Relaxed structures from a DFT study of H2O adsorbed on Co(0001), with a full layer of H in fcc hollows

They can include metastable forms and reference structures, such as a clean host or a free molecule. Learned potentials proposed many of the starting structures, and made any amorphous part.

A slab (Co64H18O, net moment 115.7 μB), relaxed in r2SCAN+rVV10 with the first 32 atoms held:
83
Lattice="9.8533 0 0 -4.9267 8.5332 0 0 0 24" pbc="T T F"
Co 0 1.422 5
Co 2.463 1.422 5
Co 4.927 1.422 5
Co 7.39 1.422 5
Co -1.232 3.555 5
Co 1.232 3.555 5
Co 3.695 3.555 5
Co 6.158 3.555 5
Co -2.463 5.689 5
Co 0 5.689 5
Co 2.463 5.689 5
Co 4.927 5.689 5
Co -3.695 7.822 5
Co -1.232 7.822 5
Co 1.232 7.822 5
Co 3.695 7.822 5
Co 1.232 0.711 7.001
Co 3.695 0.711 7.001
Co 6.158 0.711 7.001
Co 8.622 0.711 7.001
Co 0 2.844 7.001
Co 2.463 2.844 7.001
Co 4.927 2.844 7.001
Co 7.39 2.844 7.001
Co -1.232 4.978 7.001
Co 1.232 4.978 7.001
Co 3.695 4.978 7.001
Co 6.158 4.978 7.001
Co -2.463 7.111 7.001
Co 0 7.111 7.001
Co 2.463 7.111 7.001
Co 4.927 7.111 7.001
Co -0.024 1.436 9.054
Co 2.439 1.436 9.054
Co 4.902 1.437 9.054
Co 7.365 1.437 9.054
Co -1.257 3.57 9.053
Co 1.207 3.569 9.05
Co 3.671 3.57 9.053
Co 6.134 3.569 9.053
Co -2.488 5.702 9.053
Co -0.025 5.703 9.054
Co 2.439 5.703 9.054
Co 4.902 5.702 9.053
Co -3.719 7.837 9.054
Co -1.256 7.837 9.051
Co 1.207 7.837 9.054
Co 3.67 7.837 9.051
Co 1.209 0.723 11.028
Co 3.675 0.729 11.038
Co 6.135 0.722 11.032
Co 8.592 0.73 11.038
Co -0.034 2.862 11.036
Co 2.449 2.862 11.034
Co 4.897 2.857 11.037
Co 7.372 2.856 11.036
Co -1.254 4.993 11.033
Co 1.208 4.99 11.036
Co 3.671 4.992 11.034
Co 6.134 4.996 11.037
Co -2.487 7.118 11.034
Co -0.025 7.125 11.035
Co 2.441 7.125 11.036
Co 4.903 7.117 11.031
H 9.811 0 11.937
H 1.21 2.174 11.929
H -2.464 8.531 11.943
H 4.905 0.012 11.962
H 7.372 0.012 11.964
H 3.666 2.14 11.978
H 6.137 2.148 11.954
H 8.611 2.14 11.981
H -0.021 4.276 11.964
H 2.445 4.277 11.964
H 4.908 4.28 11.959
H 7.367 4.28 11.955
H -1.252 6.411 11.961
H 1.211 6.412 11.959
H 3.674 6.41 11.961
H 6.139 6.42 11.968
H 0.404 1.424 14.277
H 1.921 1.461 14.273
O 1.177 0.857 14.359

A slab (Co64H18O, net moment 115.7 μB), relaxed in r2SCAN+rVV10 with the first 32 atoms held:
83
Lattice="9.8533 0 0 -4.9267 8.5332 0 0 0 24" pbc="T T F"
Co 0 1.422 5
Co 2.463 1.422 5
Co 4.927 1.422 5
Co 7.39 1.422 5
Co -1.232 3.555 5
Co 1.232 3.555 5
Co 3.695 3.555 5
Co 6.158 3.555 5
Co -2.463 5.689 5
Co 0 5.689 5
Co 2.463 5.689 5
Co 4.927 5.689 5
Co -3.695 7.822 5
Co -1.232 7.822 5
Co 1.232 7.822 5
Co 3.695 7.822 5
Co 1.232 0.711 7.001
Co 3.695 0.711 7.001
Co 6.158 0.711 7.001
Co 8.622 0.711 7.001
Co 0 2.844 7.001
Co 2.463 2.844 7.001
Co 4.927 2.844 7.001
Co 7.39 2.844 7.001
Co -1.232 4.978 7.001
Co 1.232 4.978 7.001
Co 3.695 4.978 7.001
Co 6.158 4.978 7.001
Co -2.463 7.111 7.001
Co 0 7.111 7.001
Co 2.463 7.111 7.001
Co 4.927 7.111 7.001
Co -0.025 1.435 9.053
Co 2.439 1.436 9.054
Co 4.902 1.436 9.054
Co 7.366 1.436 9.053
Co -1.256 3.57 9.053
Co 1.207 3.57 9.051
Co 3.671 3.57 9.054
Co 6.133 3.57 9.051
Co -2.488 5.703 9.054
Co -0.025 5.703 9.054
Co 2.439 5.703 9.054
Co 4.902 5.704 9.054
Co -3.721 7.836 9.053
Co -1.256 7.836 9.051
Co 1.208 7.836 9.054
Co 3.67 7.836 9.053
Co 1.21 0.726 11.033
Co 3.671 0.723 11.036
Co 6.134 0.725 11.034
Co 8.597 0.73 11.037
Co -0.024 2.851 11.033
Co 2.438 2.859 11.035
Co 4.904 2.858 11.036
Co 7.367 2.851 11.032
Co -1.255 4.989 11.027
Co 1.212 4.995 11.038
Co 3.671 4.989 11.032
Co 6.129 4.997 11.038
Co -2.497 7.128 11.036
Co -0.014 7.128 11.035
Co 2.434 7.123 11.037
Co 4.908 7.122 11.036
H 0 4.264 11.941
H 7.349 4.267 11.939
H -1.254 6.439 11.931
H 2.442 0.01 11.964
H 4.908 0.011 11.964
H 7.371 0.013 11.959
H 9.83 0.013 11.955
H 1.211 2.144 11.961
H 3.674 2.145 11.959
H 6.137 2.144 11.961
H 8.602 2.153 11.968
H 2.44 4.279 11.963
H 4.908 4.279 11.963
H 1.203 6.406 11.979
H 3.674 6.414 11.954
H 6.146 6.407 11.98
H -0.43 5.633 14.226
H -1.941 5.701 14.347
O -1.205 5.082 14.369

A slab (Co64H18O, net moment 115.7 μB), relaxed in r2SCAN+rVV10 with the first 32 atoms held:
83
Lattice="9.8533 0 0 -4.9267 8.5332 0 0 0 24" pbc="T T F"
Co 0 1.422 5
Co 2.463 1.422 5
Co 4.927 1.422 5
Co 7.39 1.422 5
Co -1.232 3.555 5
Co 1.232 3.555 5
Co 3.695 3.555 5
Co 6.158 3.555 5
Co -2.463 5.689 5
Co 0 5.689 5
Co 2.463 5.689 5
Co 4.927 5.689 5
Co -3.695 7.822 5
Co -1.232 7.822 5
Co 1.232 7.822 5
Co 3.695 7.822 5
Co 1.232 0.711 7.001
Co 3.695 0.711 7.001
Co 6.158 0.711 7.001
Co 8.622 0.711 7.001
Co 0 2.844 7.001
Co 2.463 2.844 7.001
Co 4.927 2.844 7.001
Co 7.39 2.844 7.001
Co -1.232 4.978 7.001
Co 1.232 4.978 7.001
Co 3.695 4.978 7.001
Co 6.158 4.978 7.001
Co -2.463 7.111 7.001
Co 0 7.111 7.001
Co 2.463 7.111 7.001
Co 4.927 7.111 7.001
Co -0.027 1.437 9.053
Co 2.436 1.437 9.055
Co 4.9 1.438 9.051
Co 7.363 1.437 9.053
Co -1.258 3.571 9.054
Co 1.204 3.571 9.054
Co 3.667 3.571 9.054
Co 6.131 3.571 9.053
Co -2.491 5.704 9.052
Co -0.027 5.704 9.054
Co 2.436 5.704 9.053
Co 4.899 5.704 9.054
Co -3.722 7.837 9.055
Co -1.258 7.837 9.054
Co 1.205 7.836 9.053
Co 3.668 7.837 9.054
Co 1.205 0.725 11.034
Co 3.671 0.727 11.038
Co 6.133 0.716 11.029
Co 8.594 0.724 11.04
Co -0.026 2.86 11.039
Co 2.437 2.857 11.033
Co 4.894 2.865 11.037
Co 7.368 2.858 11.024
Co -1.252 4.994 11.032
Co 1.202 4.992 11.037
Co 3.673 4.99 11.035
Co 6.125 4.994 11.04
Co -2.489 7.124 11.035
Co -0.026 7.126 11.035
Co 2.436 7.13 11.037
Co 4.902 7.127 11.032
H 6.12 2.133 11.928
H 7.365 4.299 11.941
H 2.441 0.013 11.959
H 4.904 0.012 11.963
H 7.369 0.02 11.972
H 9.83 0.014 11.961
H 1.208 2.146 11.96
H 3.675 2.147 11.966
H 8.61 2.138 11.957
H -0.025 4.276 11.967
H 2.438 4.281 11.956
H 4.913 4.276 11.981
H -1.253 6.413 11.96
H 1.209 6.412 11.96
H 3.669 6.414 11.954
H 6.137 6.409 11.964
H 6.171 3.533 14.016
O 6.86 3.004 14.43
H 6.391 2.262 14.822

A slab (Co64H18O, net moment 115.7 μB), relaxed in r2SCAN+rVV10 with the first 32 atoms held:
83
Lattice="9.8533 0 0 -4.9267 8.5332 0 0 0 24" pbc="T T F"
Co 0 1.422 5
Co 2.463 1.422 5
Co 4.927 1.422 5
Co 7.39 1.422 5
Co -1.232 3.555 5
Co 1.232 3.555 5
Co 3.695 3.555 5
Co 6.158 3.555 5
Co -2.463 5.689 5
Co 0 5.689 5
Co 2.463 5.689 5
Co 4.927 5.689 5
Co -3.695 7.822 5
Co -1.232 7.822 5
Co 1.232 7.822 5
Co 3.695 7.822 5
Co 1.232 0.711 7.001
Co 3.695 0.711 7.001
Co 6.158 0.711 7.001
Co 8.622 0.711 7.001
Co 0 2.844 7.001
Co 2.463 2.844 7.001
Co 4.927 2.844 7.001
Co 7.39 2.844 7.001
Co -1.232 4.978 7.001
Co 1.232 4.978 7.001
Co 3.695 4.978 7.001
Co 6.158 4.978 7.001
Co -2.463 7.111 7.001
Co 0 7.111 7.001
Co 2.463 7.111 7.001
Co 4.927 7.111 7.001
Co -0.025 1.436 9.054
Co 2.438 1.436 9.051
Co 4.902 1.437 9.054
Co 7.365 1.436 9.051
Co -1.256 3.569 9.053
Co 1.207 3.569 9.054
Co 3.67 3.57 9.053
Co 6.133 3.57 9.053
Co -2.489 5.703 9.053
Co -0.025 5.703 9.051
Co 2.439 5.703 9.054
Co 4.901 5.703 9.053
Co -3.72 7.835 9.053
Co -1.257 7.836 9.054
Co 1.207 7.836 9.054
Co 3.67 7.836 9.054
Co 1.207 0.716 11.036
Co 3.67 0.725 11.036
Co 6.135 0.724 11.036
Co 8.599 0.718 11.036
Co -0.025 2.858 11.028
Co 2.446 2.863 11.036
Co 4.903 2.856 11.033
Co 7.359 2.863 11.033
Co -1.263 4.994 11.034
Co 1.213 4.993 11.036
Co 3.666 4.989 11.037
Co 6.139 4.988 11.037
Co -2.485 7.125 11.034
Co -0.024 7.123 11.036
Co 2.438 7.125 11.034
Co 4.902 7.129 11.037
H 1.235 2.131 11.935
H 8.579 2.135 11.938
H -0.024 4.301 11.939
H 2.441 0.012 11.964
H 4.905 0.012 11.96
H 7.37 0.012 11.964
H 9.834 0.021 11.977
H 3.673 2.147 11.963
H 6.137 2.145 11.961
H 2.435 4.271 11.976
H 4.907 4.28 11.955
H 7.375 4.274 11.971
H -1.253 6.411 11.962
H 1.211 6.41 11.963
H 3.675 6.411 11.958
H 6.136 6.41 11.956
H 0.094 1.848 14.286
H 0.961 3.093 14.292
O 0.046 2.805 14.371

A slab (Co64H18O, net moment 98.7 μB), relaxed in rev-vdW-DF2 with the first 32 atoms held:
83
Lattice="9.8918 0 0 -4.9459 8.5665 0 0 0 24.0936" pbc="T T F"
Co 0 1.428 5.02
Co 2.473 1.428 5.02
Co 4.946 1.428 5.02
Co 7.419 1.428 5.02
Co -1.237 3.569 5.02
Co 1.237 3.569 5.02
Co 3.709 3.569 5.02
Co 6.182 3.569 5.02
Co -2.473 5.711 5.02
Co 0 5.711 5.02
Co 2.473 5.711 5.02
Co 4.946 5.711 5.02
Co -3.709 7.853 5.02
Co -1.237 7.853 5.02
Co 1.237 7.853 5.02
Co 3.709 7.853 5.02
Co 1.237 0.714 7.028
Co 3.709 0.714 7.028
Co 6.182 0.714 7.028
Co 8.656 0.714 7.028
Co 0 2.855 7.028
Co 2.473 2.855 7.028
Co 4.946 2.855 7.028
Co 7.419 2.855 7.028
Co -1.237 4.997 7.028
Co 1.237 4.997 7.028
Co 3.709 4.997 7.028
Co 6.182 4.997 7.028
Co -2.473 7.139 7.028
Co 0 7.139 7.028
Co 2.473 7.139 7.028
Co 4.946 7.139 7.028
Co -0.002 1.428 9.048
Co 2.472 1.429 9.048
Co 4.945 1.429 9.047
Co 7.417 1.429 9.047
Co -1.238 3.57 9.046
Co 1.236 3.57 9.047
Co 3.708 3.57 9.047
Co 6.181 3.57 9.049
Co -2.474 5.711 9.047
Co -0.001 5.712 9.048
Co 2.472 5.712 9.048
Co 4.945 5.712 9.047
Co -3.711 7.853 9.048
Co -1.237 7.854 9.048
Co 1.235 7.853 9.048
Co 3.708 7.853 9.048
Co 1.234 0.714 11.029
Co 3.708 0.714 11.03
Co 6.181 0.715 11.029
Co 8.653 0.714 11.029
Co -0.004 2.858 11.026
Co 2.472 2.857 11.03
Co 4.944 2.857 11.029
Co 7.418 2.856 11.029
Co -1.239 4.998 11.028
Co 1.234 4.998 11.029
Co 3.708 4.999 11.029
Co 6.18 5 11.03
Co -2.475 7.138 11.027
Co -0.002 7.14 11.029
Co 2.471 7.14 11.03
Co 4.944 7.14 11.029
H 1.23 2.158 11.942
H -2.469 8.561 11.944
H 4.939 0.004 11.952
H 7.414 0.003 11.952
H -1.238 2.143 11.952
H 3.7 2.142 11.954
H 6.178 2.145 11.951
H -0.006 4.286 11.951
H 2.468 4.284 11.952
H 4.941 4.287 11.951
H 7.414 4.287 11.951
H -1.242 6.427 11.951
H 1.232 6.428 11.951
H 3.704 6.428 11.952
H 6.177 6.432 11.953
H 4.933 8.565 11.95
H 2.218 1.362 14.139
O 1.532 0.805 14.543
H 0.915 1.438 14.947

A slab (Co64H18O, net moment 100.5 μB), relaxed in vdW-DF2 with the first 32 atoms held:
83
Lattice="10.2031 0 0 -5.1016 8.8362 0 0 0 24.852" pbc="T T F"
Co 0 1.472 5.178
Co 2.55 1.472 5.178
Co 5.102 1.472 5.178
Co 7.652 1.472 5.178
Co -1.276 3.681 5.178
Co 1.276 3.681 5.178
Co 3.826 3.681 5.178
Co 6.377 3.681 5.178
Co -2.55 5.891 5.178
Co 0 5.891 5.178
Co 2.55 5.891 5.178
Co 5.102 5.891 5.178
Co -3.826 8.1 5.178
Co -1.276 8.1 5.178
Co 1.276 8.1 5.178
Co 3.826 8.1 5.178
Co 1.276 0.736 7.25
Co 3.826 0.736 7.25
Co 6.377 0.736 7.25
Co 8.928 0.736 7.25
Co 0 2.945 7.25
Co 2.55 2.945 7.25
Co 5.102 2.945 7.25
Co 7.652 2.945 7.25
Co -1.276 5.155 7.25
Co 1.276 5.155 7.25
Co 3.826 5.155 7.25
Co 6.377 5.155 7.25
Co -2.55 7.363 7.25
Co 0 7.363 7.25
Co 2.55 7.363 7.25
Co 5.102 7.363 7.25
Co -0.004 1.474 9.332
Co 2.548 1.475 9.332
Co 5.099 1.475 9.332
Co 7.65 1.474 9.333
Co -1.279 3.683 9.332
Co 1.273 3.683 9.332
Co 3.824 3.683 9.332
Co 6.374 3.683 9.333
Co -2.554 5.892 9.332
Co -0.003 5.892 9.333
Co 2.548 5.892 9.333
Co 5.099 5.892 9.333
Co -3.829 8.101 9.333
Co -1.278 8.101 9.332
Co 1.273 8.101 9.333
Co 3.823 8.101 9.333
Co 1.27 0.738 11.375
Co 3.823 0.738 11.375
Co 6.372 0.738 11.379
Co 8.924 0.739 11.38
Co -0.006 2.948 11.377
Co 2.546 2.949 11.378
Co 5.097 2.948 11.379
Co 7.649 2.947 11.379
Co -1.28 5.157 11.379
Co 1.271 5.157 11.378
Co 3.822 5.157 11.379
Co 6.373 5.158 11.379
Co -2.555 7.364 11.377
Co -0.005 7.366 11.379
Co 2.546 7.366 11.379
Co 5.097 7.366 11.38
H 2.546 0 12.258
H 5.092 0.004 12.27
H 7.644 0.005 12.271
H 10.192 0.003 12.27
H 1.269 2.22 12.264
H 3.813 2.214 12.273
H 6.368 2.214 12.271
H 8.921 2.213 12.271
H -0.009 4.423 12.27
H 2.542 4.42 12.272
H 5.094 4.423 12.271
H 7.644 4.423 12.27
H -1.283 6.632 12.27
H 1.267 6.631 12.27
H 3.818 6.631 12.271
H 6.368 6.633 12.271
H 2.888 1.766 14.417
O 2.407 1.1 14.933
H 2.431 1.429 15.844
